Relaxed structures: P63mc BeO(11-20) on P-3m1 Ho2O2Se(0001)

3 cells of BeO(11-20) on 5 of Ho2O2Se(0001), with [1-101] along [1-100]; the film is strained by +4.8% and −2.8% in the plane and +0.1% along its normal. The learned potential PET-MAD placed the film on the substrate, for up to three pairs of terminations. DFT then relaxed up to 6 Å on each side of the interface, with the rest of the substrate held and the rest of the film rigid, and the same atoms of each slab alone.

The interface (72 Be, 30 Ho, 102 O and 15 Se atoms), relaxed in r2SCAN+rVV10:
219
Lattice="0 6.5639 0 -9.4742 -3.282 0 0 0 50.4" pbc="T T F"
O -5.684 -1.094 7.686
O -7.579 2.188 7.686
O -3.79 2.188 7.686
O 0 2.188 7.686
O -1.895 5.47 7.686
Ho -7.581 -2.189 8.262
Ho -5.686 1.093 8.262
Ho -1.896 1.093 8.262
Ho -3.791 4.375 8.262
Ho -0.001 4.375 8.262
Se -7.58 0.002 10.261
Se -3.79 0.002 10.261
Se -0.001 0.002 10.261
Se -5.685 3.284 10.261
Se -1.895 3.284 10.261
Ho -5.688 -1.095 12.261
Ho -7.583 2.187 12.261
Ho -3.794 2.187 12.261
Ho -0.004 2.187 12.261
Ho -1.899 5.468 12.261
O -7.579 -2.188 12.843
O -5.684 1.094 12.843
O -1.895 1.094 12.843
O -3.79 4.376 12.843
O 0 4.376 12.843
O -5.684 -1.094 14.534
O -7.579 2.188 14.534
O -3.79 2.188 14.534
O 0 2.188 14.534
O -1.895 5.47 14.534
Ho -7.579 -2.188 15.096
Ho -5.684 1.094 15.096
Ho -1.895 1.094 15.096
Ho -3.79 4.376 15.096
Ho 0 4.376 15.096
Se -7.579 0 17.061
Se -3.79 0 17.061
Se 0 0 17.061
Se -5.684 3.282 17.061
Se -1.895 3.282 17.061
Ho -5.684 -1.094 19.025
Ho -7.579 2.188 19.025
Ho -3.79 2.188 19.025
Ho 0 2.188 19.025
Ho -1.895 5.47 19.025
O -7.579 -2.188 19.587
O -5.684 1.094 19.587
O -1.895 1.094 19.587
O -3.79 4.376 19.587
O 0 4.376 19.587
O -5.684 -1.094 21.278
O -7.579 2.188 21.278
O -3.79 2.188 21.278
O 0 2.188 21.278
O -1.895 5.47 21.278
Ho -5.673 1.101 21.832
Ho -3.771 4.38 21.826
Ho -0.012 4.395 21.838
Ho -7.595 -2.205 21.857
Ho -1.883 1.088 21.85
Se -1.863 3.296 23.665
Se -3.826 0.019 23.781
Se -5.624 3.303 23.797
Se -9.455 3.207 23.854
Se -7.614 0.118 23.963
Ho -5.789 -1.006 25.809
Ho -0.043 2.12 25.774
Ho -3.384 2.303 25.8
Ho -2.251 5.464 25.828
Ho -7.011 2.295 25.904
O -7.674 -2.29 26.349
O -1.676 0.94 26.396
O -5.166 0.991 26.47
O -1.529 3.633 26.513
O -4.248 4.26 26.452
Be -7.25 -2.343 27.932
O -9.161 -0.366 27.942
O -3.06 -0.341 27.938
Be -1.581 0.32 27.932
O -6.187 2.99 27.936
Be -4.635 3.582 27.935
Be -0.904 4.081 27.909
O -0.413 5.645 27.861
O -6.585 -0.852 27.998
Be -4.246 0.859 27.956
O -3.593 2.33 28.011
Be -7.769 0.078 28.322
O -8.246 -2.536 29.222
O -1.401 1.287 29.23
Be -8.955 2.534 29.172
Be -2.589 2.512 29.236
O -1.906 3.998 29.231
Be -3.096 5.247 29.215
Be -9.421 -1.344 29.258
Be -5.667 -0.77 29.314
O -5.106 0.748 29.309
O -7.71 1.298 29.26
Be -6.246 2.005 29.252
O -4.552 4.55 29.27
Be -7.316 -2.415 30.599
O -6.66 -0.902 30.619
O -9.287 -0.369 30.599
O -2.979 -0.367 30.598
Be -1.526 0.329 30.593
Be -4.144 0.885 30.616
O -3.488 2.383 30.621
O -6.141 2.926 30.609
Be -4.665 3.607 30.611
Be -1.007 4.162 30.583
O -0.338 5.668 30.58
Be -7.836 0.337 30.665
O -8.235 -2.541 31.941
Be -9.417 -1.312 31.949
O -1.398 1.275 31.941
Be -8.902 2.526 31.936
Be -2.57 2.522 31.948
O -1.908 4.027 31.942
Be -3.094 5.258 31.942
Be -5.725 -0.765 31.959
O -5.074 0.743 31.956
O -7.718 1.286 31.956
Be -6.25 1.979 31.951
O -4.558 4.561 31.95
Be -7.307 -2.403 33.29
O -6.651 -0.896 33.29
O -9.298 -0.363 33.291
O -2.982 -0.364 33.291
Be -7.833 0.333 33.291
Be -1.517 0.333 33.291
Be -4.149 0.879 33.29
O -3.493 2.385 33.29
O -6.14 2.918 33.291
Be -4.675 3.615 33.291
Be -0.991 4.161 33.29
O -0.335 5.667 33.29
O -8.23 -2.537 34.636
Be -9.412 -1.308 34.636
Be -5.728 -0.762 34.636
O -5.072 0.745 34.636
O -7.719 1.277 34.636
O -1.403 1.277 34.636
Be -6.254 1.974 34.636
Be -8.886 2.52 34.636
Be -2.57 2.52 34.636
O -1.914 4.027 34.636
O -4.561 4.559 34.636
Be -3.096 5.256 34.636
Be -7.307 -2.403 35.981
O -6.651 -0.896 35.981
O -9.298 -0.363 35.981
O -2.982 -0.364 35.981
Be -7.833 0.333 35.982
Be -1.517 0.333 35.982
Be -4.149 0.879 35.981
O -3.493 2.385 35.981
O -6.14 2.918 35.981
Be -4.675 3.615 35.982
Be -0.991 4.161 35.981
O -0.335 5.667 35.981
O -8.23 -2.537 37.327
Be -9.412 -1.308 37.327
Be -5.728 -0.762 37.327
O -5.072 0.745 37.327
O -7.719 1.277 37.327
O -1.403 1.277 37.327
Be -6.254 1.974 37.327
Be -8.886 2.52 37.327
Be -2.57 2.52 37.327
O -1.914 4.027 37.327
O -4.561 4.559 37.327
Be -3.096 5.256 37.327
Be -7.307 -2.403 38.672
O -6.651 -0.896 38.672
O -9.298 -0.363 38.672
O -2.982 -0.364 38.672
Be -7.833 0.333 38.673
Be -1.517 0.333 38.673
Be -4.149 0.879 38.672
O -3.493 2.385 38.672
O -6.14 2.918 38.672
Be -4.675 3.615 38.673
Be -0.991 4.161 38.672
O -0.335 5.667 38.672
O -8.223 -2.535 40.01
Be -9.413 -1.313 39.994
Be -5.728 -0.759 39.995
O -5.065 0.747 40.01
O -7.721 1.275 40.01
O -1.404 1.275 40.01
Be -6.255 1.969 39.994
Be -8.886 2.523 39.995
Be -2.57 2.523 39.995
O -1.907 4.029 40.01
O -4.563 4.557 40.01
Be -3.097 5.251 39.994
Be -7.301 -2.389 41.396
O -6.657 -0.894 41.368
O -9.294 -0.367 41.373
O -2.978 -0.367 41.373
Be -7.85 0.332 41.402
Be -1.534 0.332 41.402
Be -4.143 0.893 41.396
O -3.499 2.389 41.368
O -6.136 2.915 41.373
Be -4.692 3.614 41.402
Be -0.984 4.174 41.396
O -0.341 5.67 41.368
Be -9.434 -1.524 42.481
Be -5.527 -0.731 42.48
Be -6.275 1.758 42.481
Be -8.685 2.551 42.48
Be -2.369 2.551 42.48
Be -3.117 5.04 42.481
O -8.287 -2.533 42.655
O -5.129 0.749 42.655
O -7.739 1.352 42.659
O -1.422 1.352 42.659
O -1.971 4.03 42.655
O -4.58 4.634 42.659

The strained slab of P63mc BeO(11-20) alone (72 Be and 72 O atoms), relaxed in r2SCAN+rVV10:
144
Lattice="0 6.5639 0 -9.4742 -3.282 0 0 0 28" pbc="T T F"
O -6.696 -0.895 6.646
O -9.304 -0.288 6.642
O -2.988 -0.288 6.641
O -3.538 2.387 6.645
O -6.146 2.994 6.642
O -0.38 5.669 6.646
Be -7.094 -2.373 6.817
Be -7.84 0.116 6.814
Be -1.524 0.116 6.814
Be -3.936 0.909 6.816
Be -4.682 3.398 6.814
Be -0.778 4.191 6.817
O -8.223 -2.535 7.934
Be -9.419 -1.306 7.894
Be -5.713 -0.748 7.9
O -5.065 0.747 7.934
O -7.702 1.273 7.928
O -1.386 1.273 7.928
Be -6.261 1.976 7.894
Be -8.871 2.534 7.9
Be -2.554 2.534 7.9
O -1.907 4.029 7.934
O -4.544 4.555 7.928
Be -3.103 5.258 7.894
Be -7.299 -2.4 9.309
O -6.633 -0.896 9.296
O -9.286 -0.365 9.295
O -2.97 -0.365 9.295
Be -7.822 0.331 9.309
Be -1.506 0.331 9.309
Be -4.141 0.882 9.308
O -3.475 2.385 9.296
O -6.128 2.917 9.295
Be -4.664 3.613 9.309
Be -0.983 4.165 9.308
O -0.317 5.668 9.296
O -8.219 -2.537 10.638
Be -9.403 -1.305 10.633
Be -5.719 -0.76 10.634
O -5.061 0.745 10.638
O -7.705 1.279 10.637
O -1.389 1.279 10.637
Be -6.244 1.976 10.633
Be -8.877 2.522 10.634
Be -2.561 2.522 10.634
O -1.903 4.027 10.638
O -4.547 4.561 10.637
Be -3.087 5.259 10.633
Be -7.295 -2.402 11.979
O -6.639 -0.896 11.979
O -9.286 -0.363 11.979
O -2.97 -0.363 11.979
Be -7.821 0.334 11.98
Be -1.505 0.334 11.98
Be -4.137 0.88 11.979
O -3.481 2.386 11.979
O -6.128 2.919 11.979
Be -4.663 3.616 11.98
Be -0.979 4.162 11.979
O -0.323 5.668 11.979
O -8.218 -2.537 13.324
Be -9.4 -1.307 13.325
Be -5.716 -0.761 13.325
O -5.06 0.745 13.324
O -7.707 1.278 13.325
O -1.391 1.278 13.325
Be -6.242 1.975 13.325
Be -8.874 2.521 13.325
Be -2.558 2.521 13.325
O -1.902 4.027 13.324
O -4.549 4.56 13.325
Be -3.084 5.257 13.325
Be -7.295 -2.402 14.67
O -6.639 -0.896 14.67
O -9.286 -0.363 14.67
O -2.97 -0.363 14.67
Be -7.821 0.334 14.671
Be -1.505 0.334 14.671
Be -4.137 0.88 14.67
O -3.481 2.386 14.67
O -6.128 2.919 14.67
Be -4.663 3.616 14.671
Be -0.979 4.162 14.67
O -0.323 5.668 14.67
O -8.218 -2.537 16.015
Be -9.4 -1.307 16.016
Be -5.716 -0.761 16.015
O -5.06 0.745 16.015
O -7.707 1.278 16.016
O -1.391 1.278 16.016
Be -6.242 1.975 16.016
Be -8.874 2.521 16.015
Be -2.558 2.521 16.015
O -1.902 4.027 16.015
O -4.549 4.56 16.016
Be -3.084 5.257 16.016
Be -7.295 -2.402 17.361
O -6.639 -0.896 17.361
O -9.286 -0.363 17.361
O -2.97 -0.363 17.361
Be -7.821 0.334 17.361
Be -1.505 0.334 17.361
Be -4.137 0.88 17.361
O -3.481 2.386 17.361
O -6.128 2.919 17.361
Be -4.663 3.616 17.361
Be -0.979 4.162 17.361
O -0.323 5.668 17.361
O -8.211 -2.534 18.698
Be -9.401 -1.313 18.683
Be -5.716 -0.758 18.684
O -5.053 0.748 18.698
O -7.709 1.276 18.699
O -1.393 1.276 18.699
Be -6.243 1.97 18.683
Be -8.874 2.524 18.684
Be -2.558 2.524 18.684
O -1.895 4.03 18.698
O -4.551 4.558 18.699
Be -3.085 5.251 18.683
Be -7.288 -2.389 20.085
O -6.645 -0.893 20.057
O -9.282 -0.366 20.061
O -2.966 -0.366 20.061
Be -7.838 0.333 20.091
Be -1.522 0.333 20.091
Be -4.13 0.894 20.085
O -3.487 2.389 20.057
O -6.124 2.916 20.061
Be -4.68 3.615 20.091
Be -0.972 4.175 20.085
O -0.329 5.671 20.057
Be -9.421 -1.524 21.17
Be -5.515 -0.73 21.169
Be -6.263 1.758 21.17
Be -8.673 2.552 21.169
Be -2.357 2.552 21.169
Be -3.105 5.04 21.17
O -8.275 -2.533 21.344
O -5.117 0.749 21.344
O -7.726 1.353 21.348
O -1.41 1.353 21.348
O -1.959 4.031 21.344
O -4.568 4.635 21.348
